Relaxed structures: amorphous SiO2/HfO2 with an oxide layer of 50% Nd and 50% Sm

Each slab has the added oxide between SiO2 below and HfO2 above. Learned potentials melted, quenched and relaxed it. DFT then relaxed only its middle, for up to 12 steps.

A slab (Hf24Nd4O108Si24Sm4), relaxed in r2SCAN:
164
Lattice="10.5 0 0 0 10.5 0 0 0 30" pbc="T T F"
O 5.676 0.878 5.447
O 5.989 3.707 5.58
O 4.788 8.552 5.663
O 7.83 5.786 5.855
O 5.156 6.067 6.21
Si 5.959 2.256 6.33
O -0.001 6.681 6.302
O 2.629 6.923 6.342
Si 5.198 10.013 6.266
Si 6.423 5.077 6.356
Si 4.192 7.309 6.569
O 2.158 2.069 6.724
O 1.403 4.589 6.719
Si 8.938 6.659 6.71
O 8.448 8.192 6.703
O 8.978 0.225 6.938
O 3.774 10.405 6.936
O 7.445 2.252 6.953
Si 1.363 6.176 7.042
O 10.113 2.678 7.245
O 6.44 9.789 7.288
O 4.737 2.256 7.43
Si 1.163 3.161 7.406
Si 3.377 1.341 7.52
Si 8.029 9.513 7.496
Si 8.837 1.728 7.55
O 6.666 4.734 7.95
O 8.926 6.031 8.22
O 4.245 7.67 8.167
O 1.363 6.406 8.67
O 6.693 7.176 8.791
Si 7.486 5.762 8.904
O 2.813 1.052 9.017
O 1.645 3.34 8.961
O 8.263 9.516 9.106
O 8.643 1.626 9.158
Si 5.213 7.354 9.407
Si 8.887 0.205 10
Si 2.484 2.353 9.983
Si 1.096 6.109 10.224
O 3.977 2.915 10.284
O 4.67 6.242 10.439
O 5.538 8.65 10.404
O 10.318 5.16 10.525
O 7.52 5.474 10.475
O 10.273 9.966 10.465
O 2.358 5.264 10.803
O 0.939 7.551 10.96
O 8.845 7.751 11.109
O 6.503 2.781 11.17
O 8.172 0.615 11.396
O 1.711 2.177 11.41
Si 10.251 8.584 11.397
Si 4.933 2.806 11.597
O 9.045 3.077 11.627
Si 3.74 5.526 11.558
Si 7.973 6.515 11.654
Si 7.768 2.13 11.939
Si 9.81 4.463 11.907
Si 5.672 8.56 12.009
O 4.607 4.322 12.241
O 6.636 7.156 12.397
O 4.111 8.573 12.476
O 4.672 1.611 12.589
O 8.813 5.539 12.631
O 0.591 4.161 12.826
O 10.25 9.026 12.918
Si 1.424 2.74 12.953
O 3.264 6.247 12.956
O 6.404 9.488 13.1
O 7.616 1.787 13.502
Si 3.601 7.683 13.73
O 0.454 1.805 13.855
O 2.682 3.036 13.886
Sm 9.38 0.218 13.954
Sm 5.659 0.842 14.401
O 4.928 7.258 14.578
O 2.385 8.187 14.592
Hf 6.915 7.921 14.723
Nd 3.868 4.661 14.805
O 8.418 6.709 15.069
O 5.679 3.412 15.251
O 7.767 9.639 15.268
O 4.187 10.37 15.991
O 0.074 0.179 16.121
O 8.786 2.367 16.214
Nd 0.552 2.573 16.212
O 2.05 4.515 16.197
Nd 2.03 9.394 16.432
O 6.458 1.149 16.624
Hf 7.004 3.152 16.65
O 6.509 7.392 16.632
Hf 8.479 6.428 17.001
O 3.424 6.898 17.138
Sm 8.468 0.014 17.266
O 10.173 5.216 17.447
Hf 1.682 5.947 17.499
O 7.473 4.865 17.646
Hf 4.725 0.776 17.722
O 3.024 1.859 17.768
Hf 5.02 7.855 17.871
O 8.762 8.216 17.878
O 0.891 7.81 17.96
O 5.829 2.781 18.325
O 6.162 9.62 18.33
O 3.488 9.482 18.404
O 10.014 2.499 18.72
O 1.642 4.916 19.157
O 9.9 10.227 19.196
O 5.595 6.76 19.292
Hf 10.125 4.426 19.486
Hf 10.047 8.228 19.451
Nd 2.854 2.946 19.785
O 9.326 6.279 19.776
O 4.933 0.922 19.96
O 1.653 0.906 20.243
O 7.735 0.977 20.199
Hf 6.384 2.556 20.166
Hf 10.16 1.327 20.337
Hf 2.848 9.784 20.299
Hf 6.449 9.854 20.292
O 8.061 3.771 20.606
Sm 7.173 6.152 20.577
O 7.98 8.522 20.725
O 1.258 8.649 20.688
O 0.722 3.255 20.811
O 4.8 3.554 20.834
O 4.664 8.924 20.836
O 2.889 4.89 22.419
O 6.386 4.893 22.419
O 9.88 4.894 22.42
O 2.888 10.14 22.42
O 6.387 10.144 22.421
O 9.88 10.145 22.421
O 2.892 2.364 22.611
O 6.392 2.367 22.617
O 9.892 2.369 22.617
O 2.893 7.615 22.612
O 6.393 7.618 22.617
O 9.891 7.619 22.617
Hf 1.142 3.481 22.903
Hf 4.642 3.482 22.904
Hf 8.14 3.484 22.906
Hf 1.143 8.731 22.904
Hf 4.643 8.731 22.905
Hf 8.141 8.734 22.908
Hf 2.892 0.895 24.003
Hf 6.392 0.896 24.006
Hf 9.891 0.898 24.006
Hf 2.892 6.144 24.002
Hf 6.392 6.145 24.005
Hf 9.891 6.147 24.005
O 1.144 2.043 24.43
O 4.64 2.043 24.431
O 8.143 2.046 24.432
O 1.139 4.852 24.372
O 4.642 4.851 24.375
O 8.137 4.854 24.378
O 1.144 7.293 24.429
O 4.641 7.293 24.431
O 8.143 7.296 24.433
O 1.139 10.102 24.373
O 4.642 10.102 24.376
O 8.137 10.105 24.381

A slab (Hf24Nd4O108Si24Sm4), relaxed in r2SCAN:
164
Lattice="10.5 0 0 0 10.5 0 0 0 29" pbc="T T F"
O 1.223 1.496 5.126
O 0.797 4.043 5.119
O 8.543 4.627 5.095
O 10.306 6.548 5.117
O 3.434 2.932 5.41
O 5.775 4.204 5.356
O 0.224 9.252 5.455
Si 10.056 5 5.599
Si 1.808 2.898 5.735
Si 1.114 0.074 5.907
Si 7.151 4.893 5.919
O 2.092 7.518 5.947
O 6.842 6.506 5.951
Si 0.482 7.724 5.999
O 2.669 10.062 5.96
Si 4.738 3.371 6.313
O 4.549 8.046 6.257
Si 3.081 8.616 6.595
Si 5.918 7.465 6.888
O 5.706 2.26 7.083
O 10.038 4.964 7.23
O 0.391 0.531 7.275
O 1.788 3.089 7.372
O 7.397 4.171 7.366
O 6.677 8.809 7.37
O 8.363 1.619 7.46
O 4.088 4.281 7.509
O 0.072 7.45 7.574
Si 7.131 2.637 7.85
Si 9.507 0.617 8.083
Si 2.647 4.184 8.245
O 1.87 5.605 8.234
O 5.611 6.534 8.18
O 2.691 8.867 8.16
O 8.942 9.605 8.188
Si 0.286 5.98 8.255
Si 7.537 9.067 8.715
O 6.961 2.45 9.431
O 9.889 1.126 9.586
Si 6.4 6.525 9.632
O 7.558 7.711 9.602
O 2.894 3.695 9.736
O 10.124 5.812 9.681
Si 2.652 9.159 9.733
O 6.729 10.079 9.735
O 7.433 5.331 9.99
O 1.593 10.342 10.039
O 4.127 9.751 10.054
O 2.189 7.878 10.531
Si 8.955 5.152 10.589
Si 0.57 0.871 10.68
O 8.995 3.547 10.713
O 5.317 6.677 10.83
Si 5.49 10.082 10.82
Si 7.626 2.7 10.874
O 1.324 2.189 11.151
Si 2.404 3.383 11.246
O 5.393 0.998 11.572
O 6.432 3.392 11.745
O 8.069 1.429 11.768
O 1.761 4.607 11.998
O 9.33 5.795 11.991
O 5.655 8.956 11.988
O 10.414 0.284 12.085
O 3.722 2.91 12.05
Sm 1.562 6.712 12.212
Si 5.224 2.436 12.311
Si 5.177 7.405 12.318
Si 8.975 0.603 12.798
O 3.712 7.318 13.038
Sm 8.43 7.463 12.99
O 8.255 9.696 13.12
O 6.281 6.894 13.364
O 5.454 2.414 13.897
O 0.242 7.498 13.864
O 9.128 1.306 14.271
O 3.138 10.141 14.845
Nd 7.447 2.861 15.227
O 8.216 7.355 15.189
Sm 7.503 9.716 15.307
Nd 0.909 0.18 15.365
Nd 3.683 8.01 15.397
Sm 4.179 1.465 15.539
O 5.79 4.804 15.599
O 6.332 0.95 15.823
O 1.959 2.199 15.82
O 2.933 5.225 15.993
Nd 10.368 7.053 16.003
O 8.688 4.91 16.06
O 9.55 9.445 16.183
O 5.909 8.353 16.302
Hf 7.039 6.288 16.388
O 1.696 8.567 16.429
Si 4.432 4.814 16.534
O 4.099 3.336 17.151
Hf 1.935 3.614 17.189
O 7.888 2.582 17.492
O 4.829 6.021 17.543
O 0.146 2.768 17.642
O 0.556 5.299 17.688
O 4.114 0.423 17.78
O 0.583 0.158 17.868
O 8.133 7.675 17.949
Hf 9.127 4.11 18.036
O 3.846 8.346 17.963
O 7.462 10.364 17.963
O 7.346 5.207 18.089
Hf 5.582 9.467 18.14
Hf 9.267 9.441 18.153
Hf 2.067 9.198 18.416
O 0.207 8.059 18.545
O 2.297 2.606 18.989
Hf 0.474 1.592 19.348
Hf 7.466 1.6 19.282
Hf 4.113 1.647 19.42
O 5.794 2.631 19.412
Hf 4.127 6.719 19.407
Hf 0.787 6.356 19.473
Hf 7.364 6.548 19.519
O 5.858 7.959 19.46
O 9.193 2.733 19.683
O 9.35 0.12 19.843
O 2.479 5.306 19.8
O 9.334 5.559 19.811
O 2.31 7.763 19.784
O 5.704 0.138 19.871
O 2.269 0.163 19.888
O 5.705 5.496 20.013
O 0.549 1.327 21.542
O 4.056 1.323 21.537
O 7.561 1.324 21.537
O 4.065 6.578 21.543
O 7.56 6.576 21.546
O 0.559 6.579 21.551
O 4.06 4.05 21.728
O 7.559 4.049 21.737
O 0.556 4.053 21.74
O 0.554 9.299 21.743
O 4.055 9.298 21.736
O 7.559 9.296 21.738
Hf 2.31 5.169 22.027
Hf 5.809 5.167 22.025
Hf 9.307 5.168 22.033
Hf 2.305 10.415 22.026
Hf 5.808 10.412 22.02
Hf 9.305 10.416 22.026
Hf 0.555 2.58 23.127
Hf 4.058 2.58 23.119
Hf 7.556 2.576 23.123
Hf 0.556 7.832 23.136
Hf 4.058 7.829 23.13
Hf 7.557 7.829 23.133
O 2.305 1.288 23.494
O 5.808 1.284 23.489
O 9.303 1.285 23.5
O 2.31 3.729 23.549
O 5.804 3.726 23.549
O 2.315 6.537 23.501
O 5.808 6.534 23.502
O 9.306 6.536 23.508
O 9.305 3.727 23.557
O 2.307 8.98 23.557
O 5.807 8.978 23.553
O 9.305 8.979 23.561

A slab (Hf24Nd4O108Si24Sm4), relaxed in r2SCAN:
164
Lattice="10.5 0 0 0 10.5 0 0 0 29" pbc="T T F"
O 5.078 5.465 5.145
O 4.267 8.167 5.091
O 4.216 2.88 5.22
O 3.462 0.288 5.334
O 9.48 2.924 5.532
O 1.594 2.156 5.614
O 6.843 3.628 5.584
O 1.657 8.867 5.73
Si 5.261 3.991 5.845
Si 5.203 6.975 5.771
Si 3.259 9.254 5.842
Si 3.172 1.799 5.891
O 6.788 7.422 5.873
O 10.28 0.239 5.967
O 8.656 5.58 6.054
O 9.494 8.159 6.103
Si 0.085 1.847 6.163
Si 8.335 3.964 6.158
Si 8.275 7.118 6.535
Si 0.212 9.227 6.454
O 4.516 6.729 7.21
O 3.715 9.208 7.412
O 3.427 1.845 7.502
O 4.916 3.97 7.457
O 8.313 3.641 7.739
O 1.589 4.799 7.735
O 0.013 2.103 7.764
O 0.502 9.185 8.072
O 8.092 7.309 8.155
Si 3.869 7.798 8.21
Si 4.4 2.756 8.43
Si 9.313 2.744 8.633
O 2.362 7.375 8.638
O 5.733 1.923 8.825
Si 1.617 5.83 8.865
O 8.396 1.507 9.25
O 0.234 6.673 9.293
Si 0.527 8.274 9.389
O 4.761 8.166 9.48
Si 8.328 7.286 9.732
O 3.692 3.191 9.792
Si 6.906 1.948 9.933
O 9.688 3.606 9.977
O 9.407 8.513 10.003
O 2.216 5.336 10.331
O 7.146 3.486 10.482
O 1.367 9.031 10.542
O 8.468 5.897 10.576
O 7.085 7.957 10.56
Si 5.483 7.792 10.84
Si 2.836 3.974 10.896
Si 8.511 4.282 10.909
O 6.856 0.846 11.076
O 4.986 6.351 11.309
Sm 8.814 10.357 11.287
O 1.667 2.987 11.463
O 0.723 0.61 12.05
O 5.193 8.798 12.053
Si 1.192 9.453 12.112
O 3.777 4.25 12.19
O 8.741 4.184 12.504
O 10.291 8.798 12.594
Si 1.392 1.983 12.662
Si 4.449 5.66 12.69
O 2.495 9.301 12.954
O 7.617 9.554 12.969
Si 6.014 9.64 13.154
O 5.218 0.571 13.254
Nd 8.935 7.152 13.444
O 3.273 6.424 13.503
O 2.779 1.775 13.557
O 5.74 5.431 13.606
O 0.384 2.54 13.825
O 0.126 5.577 14.02
Si 4.231 1.409 14.231
Hf 9.41 4.049 14.404
O 5.767 9.041 14.654
Nd 3.413 8.51 14.817
O 5.308 2.398 14.903
O 8.208 5.623 15.14
Sm 2.082 5.322 15.167
O 9.441 8.223 15.401
O 3.8 0.421 15.495
Nd 6.113 4.495 15.549
O 1.145 9.959 15.456
O 8.063 2.9 15.617
Sm 1.437 1.678 15.819
O 1.392 7.371 15.875
Sm 6.161 0.373 16.045
Si 0.408 8.646 15.959
O 2.987 3.328 16.117
O 3.993 6.535 16.059
O 10.409 3.812 16.29
Nd 8.883 6.751 17.276
Hf 8.916 3.032 17.476
O 5.215 9.184 17.462
O 10.216 1.294 17.596
O 10.495 8.855 17.584
O 7.722 4.743 17.724
O 5.017 4.797 17.739
O 7.635 1.256 17.764
O 4.958 1.527 17.772
O 7.781 8.716 17.777
O 2.38 1.423 17.941
O 2.367 5.069 17.895
Hf 3.687 6.645 17.958
O 2.716 8.522 17.985
Hf 3.647 3.253 18.05
Hf 9.022 10.239 18.308
Hf 3.777 10.32 18.308
O 0.015 6.639 18.966
O 10.411 3.377 19.086
O 5.229 6.869 19.203
Hf 6.432 4.955 19.318
Hf 1.181 8.446 19.339
Hf 6.393 8.546 19.294
Hf 0.976 1.548 19.381
Hf 6.304 1.595 19.428
Hf 1.07 5.014 19.425
O 5.147 3.248 19.641
O 7.64 6.74 19.746
O 10.424 10.236 19.715
O 2.398 3.222 19.796
O 7.694 3.16 19.765
O 5.157 10.277 19.756
O 2.411 6.759 19.865
O 2.405 10.236 19.857
O 7.713 10.258 19.864
O 1.276 1.493 21.478
O 6.525 1.49 21.478
O 1.275 4.99 21.48
O 6.523 4.992 21.48
O 1.275 8.492 21.477
O 6.526 8.488 21.477
O 3.803 1.492 21.679
O 9.055 1.488 21.678
O 3.803 4.994 21.678
O 9.053 4.986 21.679
O 3.804 8.492 21.676
O 9.054 8.489 21.675
Hf 2.693 3.243 21.962
Hf 7.942 3.237 21.964
Hf 2.692 6.743 21.963
Hf 7.943 6.738 21.962
Hf 2.693 10.241 21.963
Hf 7.943 10.24 21.962
Hf 0.031 1.487 23.065
Hf 5.278 1.49 23.065
Hf 0.029 4.986 23.065
Hf 5.278 4.992 23.066
Hf 0.028 8.488 23.064
Hf 5.28 8.49 23.064
O 1.327 3.239 23.436
O 6.573 3.239 23.434
O 1.327 6.742 23.436
O 6.577 6.743 23.437
O 1.327 10.239 23.436
O 6.575 10.243 23.434
O 4.133 3.244 23.491
O 9.385 3.237 23.49
O 4.135 6.744 23.489
O 9.386 6.738 23.487
O 4.135 10.24 23.489
O 9.385 10.238 23.489

A slab (Hf24Nd4O108Si24Sm4), relaxed in r2SCAN:
164
Lattice="10.5 0 0 0 10.5 0 0 0 29" pbc="T T F"
O 6.141 0.869 5.019
O 4.824 8.987 5.14
O 6.362 3.542 5.246
O 5.346 5.989 5.197
O 8.602 1.873 5.306
O 3.577 0.885 5.639
Si 7.016 2.098 5.646
Si 4.957 0.007 5.747
O 0.947 1.643 5.78
O 10.083 3.88 5.769
O 9.335 6.486 5.83
Si 5.143 7.518 5.807
O 1.465 5.712 5.873
Si 9.977 2.309 6.115
Si 5.979 4.816 6.175
Si 10.425 5.354 6.325
O 6.708 7.78 6.287
O 1.809 9.721 6.432
Si 2.174 0.802 6.46
Si 7.979 6.825 6.705
O 3.753 7.246 6.67
O 7.331 5.355 6.895
Si 2.366 6.455 7.024
O 6.782 2.084 7.258
O 5.356 10.391 7.345
O 5.014 4.557 7.456
O 1.222 7.476 7.569
O 9.706 1.882 7.661
Si 1.21 9.049 7.779
O 10.347 5.186 7.941
O 8.545 7.534 8.025
Si 6.513 0.741 8.116
O 2.41 1.189 8.056
O 10.334 9.829 8.054
O 7.905 10.429 8.134
O 2.702 5.34 8.151
Si 9.359 0.531 8.495
Si 4.13 4.897 8.772
O 2.154 9.284 9.065
O 4.85 6.243 9.357
Si 7.829 7.242 9.433
Si 2.601 0.313 9.511
Si 10.073 5.289 9.543
O 6.221 1.127 9.654
O 3.881 3.837 9.951
O 8.605 5.991 9.996
O 9.477 0.796 10.054
O 6.83 8.167 10.136
O 0.65 6.277 10.221
O 9.91 3.852 10.281
O 3.945 10.378 10.348
O 1.725 1.093 10.593
Sm 4.535 8.036 10.706
Si 6.679 1.433 11.169
O 7.519 2.836 11.154
O 3.043 6.121 11.299
Si 3.856 4.642 11.406
Si 9.368 0.572 11.636
Si 9.032 3.372 11.574
Si 1.481 6.551 11.607
O 7.735 0.315 11.846
O 5.314 4.929 11.912
O 1.634 8.173 11.884
Nd 3.144 1.41 12.286
O 5.508 1.447 12.262
O 9.717 2.034 12.294
O 2.932 3.713 12.338
O 10.124 9.82 12.26
O 8.741 4.484 12.658
O 0.857 5.768 12.822
O 5.273 8.31 12.843
Si 0.946 9.168 13.013
O 1.932 10.335 13.524
Sm 6.454 4.066 13.566
Nd 9.265 6.282 14.039
O 6.732 6.376 14.018
Nd 6.232 10.309 14.033
Si 5.347 7.229 14.124
O 0.381 8.219 14.206
O 4.003 6.379 14.324
Sm 2.55 4.664 14.41
O 7.236 1.828 14.702
O 1.457 2.54 14.714
O 4.588 3.393 14.698
O 4.158 0.334 14.925
O 10.466 0.227 15.279
O 8.239 4.447 15.282
O 0.472 5.385 15.321
O 5.507 8.321 15.411
Nd 9.529 2.396 15.506
O 8.603 8.337 15.52
Hf 2.017 0.883 15.578
Hf 0.001 8.97 16.112
Sm 5.523 2.248 16.267
O 2.134 9.39 16.329
Hf 4.167 9.459 16.641
O 6.205 10.332 16.681
Si 0.663 5.415 16.913
O 5.708 4.748 17.035
O 2.276 5.043 17.125
Hf 7.495 8.855 17.134
O 3.554 1.202 17.159
Hf 7.812 4.728 17.168
O 0.731 1.465 17.294
O 0.456 6.99 17.442
O 7.691 2.622 17.454
O 9.962 4.481 17.496
O 7.796 6.733 17.584
O 4.092 7.439 17.68
O 9.219 9.676 17.688
Hf 4.104 5.264 18.049
O 4.058 3.436 18.735
O 4.139 9.883 18.752
Hf 0.34 0.663 18.985
O 6.476 8.43 18.991
O 0.958 9.298 19.073
Hf 3.869 1.498 19.156
O 7.559 4.534 19.271
Hf 0.675 7.462 19.434
Hf 7.53 2.521 19.474
Hf 7.418 6.662 19.531
Hf 4.421 8.089 19.498
O 5.85 1.481 19.828
O 2.076 1.2 19.933
O 9.153 1.381 19.872
O 5.413 6.232 19.872
O 2.473 6.733 19.852
O 9.364 6.685 19.992
O 0.493 2.559 21.616
O 3.986 2.562 21.614
O 7.494 2.559 21.613
O 0.491 7.808 21.611
O 3.986 7.811 21.611
O 7.494 7.809 21.608
O 0.496 0.032 21.805
O 3.994 0.036 21.805
O 7.496 0.034 21.806
O 0.497 5.281 21.807
O 3.994 5.285 21.806
O 7.496 5.283 21.8
Hf 2.244 1.153 22.098
Hf 5.746 1.151 22.097
Hf 9.246 1.15 22.098
Hf 2.244 6.402 22.097
Hf 5.747 6.401 22.092
Hf 9.247 6.4 22.093
Hf 0.496 3.815 23.2
Hf 3.994 3.818 23.197
Hf 7.497 3.817 23.193
Hf 0.495 9.064 23.195
Hf 3.994 9.067 23.195
Hf 7.495 9.063 23.194
O 2.244 2.526 23.57
O 5.744 2.526 23.565
O 9.245 2.523 23.569
O 2.247 4.968 23.627
O 5.748 4.966 23.62
O 9.244 4.966 23.622
O 2.242 7.775 23.566
O 5.745 7.775 23.56
O 9.244 7.772 23.563
O 2.246 10.217 23.625
O 5.745 10.215 23.623
O 9.246 10.213 23.625

A slab (Hf24Nd4O108Si24Sm4), relaxed in r2SCAN:
164
Lattice="10.5 0 0 0 10.5 0 0 0 29" pbc="T T F"
O 1.266 4.502 5.041
O 0.423 7.21 5.149
O 9.204 5.132 5.218
O 2.024 1.841 5.366
O 6.231 4.824 5.405
O 1.295 9.807 5.434
O 7.524 7.031 5.474
Si 0.225 5.643 5.605
O 9.134 9.117 5.589
O 6.347 9.361 5.555
O 3.734 3.728 5.75
Si 7.704 5.474 5.812
Si 2.143 3.384 5.87
Si 0.193 8.676 5.874
Si 7.675 8.526 6.036
O 3.873 10.435 5.958
Si 2.305 0.413 6.099
Si 4.957 4.532 6.434
Si 5.14 9.681 6.631
O 4.251 5.845 7.072
O 0.579 5.734 7.199
O 1.551 3.405 7.411
O 7.866 5.01 7.361
O 4.654 8.32 7.37
O 0.396 8.59 7.466
O 2.048 0.667 7.683
O 5.615 3.677 7.651
O 7.579 8.41 7.661
O 5.914 10.472 7.832
O 7.849 2.363 8.1
Si 7.139 3.821 8.18
Si 4.088 7.032 8.16
Si 1.022 4.642 8.323
O 2.556 7.418 8.51
Si 7.001 9.549 8.656
Si 1.189 8.236 8.814
O 8.39 10.451 8.797
Si 1.311 0.685 9.121
Si 8.76 1.455 9.129
O 10.421 1.523 9.073
O 10.177 4.701 9.29
O 2.209 4.901 9.428
O 4.833 6.802 9.56
O 1.056 9.624 9.623
O 7.247 4.232 9.76
O 0.32 7.29 9.826
O 6.59 9.163 10.13
O 2.394 1.029 10.277
Si 10.097 5.905 10.414
O 3.613 8.998 10.469
O 8.287 1.942 10.607
Si 4.226 7.548 10.874
Si 2.232 5.176 11.049
Si 7.432 3.274 11.066
O 8.839 6.402 11.217
Si 3.085 10.357 11.243
O 5.889 2.799 11.355
O 3.033 6.544 11.397
O 0.701 5.436 11.557
O 4.456 0.584 11.692
O 2.75 3.872 11.831
Sm 0.263 8.724 12.025
O 5.309 7.678 12.052
O 9.254 10.234 12.147
Si 5.191 1.819 12.395
O 8.18 3.761 12.394
Nd 7.128 9.516 12.354
O 2.145 9.848 12.421
O 6.251 1.072 13.362
Si 2.777 3.357 13.374
Sm 8.683 5.815 13.418
O 4.251 2.605 13.469
Si 5.602 7.246 13.63
O 7.204 7.55 13.713
O 10.038 7.574 13.734
Nd 9.049 1.498 13.8
O 1.619 2.326 13.814
O 5.366 5.676 13.857
O 2.824 4.629 14.381
O 4.779 8.289 14.521
O 8.068 10.253 14.626
O 7.38 2.647 15.147
O 10.001 4.655 15.126
O 0.857 10.143 15.055
Hf 5.577 1.538 15.417
O 3.6 0.645 15.532
Nd 2.881 8.825 15.58
Nd 9.499 8.848 15.623
Hf 1.706 1.425 15.693
Hf 4.941 5.033 15.713
Hf 1.458 5.088 15.845
O 9.974 1.981 16.121
O 7.025 5.253 16.072
O 4.808 3.156 16.15
O 3.331 6.367 16.203
Hf 8.574 3.717 16.295
O 0.737 7.073 16.325
O 1.731 3.263 16.554
O 6.16 0.924 17.175
O 1.321 0.41 17.588
O 8.653 10.459 17.639
O 9.11 5.183 17.759
O 5.011 5.374 17.755
O 8.996 7.827 17.769
O 6.438 8.949 17.779
O 1.706 5.339 17.935
O 3.475 8.803 17.88
Sm 7.03 6.653 18.008
Si 7.11 10.421 18.02
Hf 10.038 1.285 18.139
O 8.267 2.73 18.14
Hf 0.032 6.73 18.198
Hf 3.406 6.676 18.3
O 1.514 7.777 19.069
O 3.23 2.665 19.154
Sm 5.143 3.638 19.217
O 0.085 2.847 19.323
O 5.062 7.359 19.325
Hf 5.043 9.28 19.344
Hf 1.781 9.743 19.262
Hf 1.828 3.902 19.418
Hf 8.919 4.106 19.472
O 6.696 0.129 19.615
O 0.077 0.138 19.813
O 7.131 5.116 19.763
O 3.412 5.273 19.87
O 10.466 5.418 19.903
O 3.505 10.468 19.919
O 1.746 4.076 21.52
O 5.25 4.067 21.524
O 8.746 4.071 21.521
O 1.741 9.322 21.52
O 5.248 9.318 21.526
O 8.738 9.321 21.524
O 1.747 1.346 21.722
O 5.247 1.343 21.729
O 8.745 1.346 21.724
O 1.745 6.598 21.706
O 5.244 6.592 21.714
O 8.742 6.596 21.71
Hf 3.494 0.232 22.016
Hf 6.995 0.229 22.017
Hf 10.494 0.232 22.01
Hf 3.492 5.479 22.004
Hf 6.994 5.477 22.004
Hf 10.493 5.481 21.998
Hf 1.747 2.818 23.106
Hf 5.248 2.814 23.111
Hf 8.748 2.817 23.108
Hf 1.743 8.062 23.1
Hf 5.245 8.059 23.104
Hf 8.743 8.06 23.103
O 3.496 1.666 23.543
O 6.998 1.664 23.545
O 10.498 1.666 23.537
O 3.494 4.105 23.476
O 6.998 4.104 23.479
O 10.496 4.106 23.472
O 3.491 6.91 23.53
O 6.993 6.908 23.531
O 10.494 6.91 23.526
O 3.489 9.35 23.478
O 6.992 9.348 23.484
O 10.489 9.351 23.475

A slab (Hf24Nd4O108Si24Sm4), relaxed in r2SCAN:
164
Lattice="10.5 0 0 0 10.5 0 0 0 29" pbc="T T F"
O 4.432 2.27 5.034
O 1.666 3.479 5.151
O 6.175 0.134 5.319
O 9.395 3.806 5.378
O 7.003 2.709 5.452
O 8.606 9.774 5.703
Si 5.783 1.675 5.761
Si 3.135 2.977 5.767
O 7.207 5.324 5.994
O 6.801 7.912 5.976
O 0.163 8.031 6.026
Si 0.353 3.848 6.102
Si 7.929 3.869 6.105
Si 7.053 9.508 6.146
O 0.58 0.2 6.26
O 3.737 4.37 6.332
Si 10.016 9.482 6.443
O 2.503 6.864 6.479
O 0.433 5.36 6.719
O 2.725 1.775 6.773
Si 6.63 6.561 6.881
Si 0.928 6.899 6.932
Si 3.577 5.791 7.078
O 0.365 2.667 7.249
O 5.041 6.431 7.17
Si 1.262 1.297 7.262
O 5.627 1.62 7.396
O 8.175 3.65 7.691
O 6.676 9.743 7.719
O 9.646 9.429 8.011
O 7.392 6.573 8.326
Si 6.426 0.661 8.453
O 2.892 5.455 8.509
O 0.65 7.372 8.487
O 1.536 0.612 8.691
O 7.923 1.244 8.716
Si 8.109 2.859 9.077
O 2.816 8.531 9.135
Si 10.069 8.571 9.291
Si 2.355 6.898 9.371
O 6.946 3.82 9.695
Si 6.991 5.497 9.656
Si 2.025 9.92 9.711
O 5.71 0.56 9.876
O 9.437 2.951 9.989
O 5.531 5.942 10.052
O 8.866 8.105 10.173
O 0.639 9.254 10.256
O 8.255 5.74 10.688
O 2.678 0.255 10.911
O 2.323 6.577 10.883
Si 5.552 0.123 11.455
O 0.46 1.438 11.519
Si 9.919 2.685 11.499
Si 8.39 7.164 11.457
O 4.999 9.148 11.515
Sm 4.603 7.05 11.673
Si 1.992 1.224 12.04
O 6.944 7.5 12.041
O 0.201 3.979 12.109
O 7.055 0.1 12.278
O 4.727 1.188 12.291
O 2.543 2.793 12.312
O 8.667 2.249 12.43
O 9.362 7.481 12.711
Si 1.489 3.801 13.108
O 2.927 8.136 13.158
Si 7.902 1.103 13.267
O 2.022 0.549 13.506
O 1.917 5.219 13.818
Nd 0.858 7.517 13.821
O 5.124 7.056 13.982
Nd 7.168 8.554 14.011
O 7.485 4.55 14.133
O 8.833 0.143 14.176
O 4.922 3.665 14.222
Sm 4.045 1.494 14.296
O 6.813 1.856 14.263
O 1.076 2.966 14.432
Si 3.975 8.148 14.353
Si 6.473 3.431 14.617
O 4.57 9.585 14.834
Nd 0.438 0.852 15.341
O 10.342 6.203 15.416
O 3.281 7.502 15.718
O 1.06 9.108 15.728
Sm 4.609 5.442 15.777
Hf 1.146 4.673 15.883
O 7.098 7.383 15.905
Sm 8.342 5.332 16.05
O 2.916 0.851 16.332
O 6.393 3.647 16.277
O 2.992 3.841 16.303
O 10.228 3.477 16.453
Hf 3.061 9.346 16.728
O 1.236 5.878 17.592
O 8.313 9.268 17.643
O 0.713 1.108 17.707
O 5.373 6.307 17.694
Nd 10.383 7.958 17.726
O 5.109 1.404 17.814
Hf 3.185 2.428 17.811
O 4.765 9.164 17.871
O 8.297 1.547 18.038
O 8.315 4.043 17.979
O 8.405 6.651 17.988
Hf 6.744 7.938 17.969
Hf 6.601 2.825 18.301
Hf 9.991 2.744 18.359
O 1.995 9.123 18.371
O 4.533 3.752 18.52
O 1.665 3.381 18.739
Hf 8.381 10.466 19.34
Hf 5.064 0.101 19.364
Hf 1.175 0.128 19.454
Hf 1.303 5.269 19.501
Hf 8.402 5.374 19.542
Hf 4.997 5.46 19.481
O 10.108 9.401 19.535
O 3.133 1.057 19.644
O 6.672 9.367 19.564
O 10.037 4.142 19.803
O 6.657 4.193 19.787
O 6.583 1.412 19.93
O 3.128 6.21 19.914
O 10.249 6.627 19.902
O 6.638 6.748 19.912
O 10.087 1.409 19.994
O 1.384 0.195 21.6
O 4.885 0.199 21.6
O 8.392 0.194 21.601
O 1.383 5.444 21.601
O 4.882 5.447 21.599
O 8.392 5.446 21.601
O 1.383 2.723 21.796
O 4.88 2.726 21.793
O 8.381 2.723 21.798
O 1.38 7.973 21.799
O 4.88 7.974 21.796
O 8.377 7.972 21.799
Hf 3.131 1.611 22.083
Hf 6.63 1.613 22.084
Hf 10.132 1.61 22.084
Hf 3.129 6.862 22.085
Hf 6.628 6.861 22.086
Hf 10.129 6.86 22.086
Hf 1.383 4.196 23.185
Hf 4.881 4.197 23.183
Hf 8.384 4.197 23.185
Hf 1.381 9.447 23.186
Hf 4.881 9.448 23.185
Hf 8.381 9.446 23.185
O 3.131 0.242 23.556
O 6.633 0.241 23.555
O 10.133 0.24 23.558
O 3.133 3.051 23.61
O 6.629 3.052 23.609
O 10.133 3.05 23.607
O 3.131 5.492 23.558
O 6.632 5.491 23.555
O 10.133 5.491 23.56
O 3.131 8.302 23.611
O 6.627 8.3 23.613
O 10.128 8.3 23.61
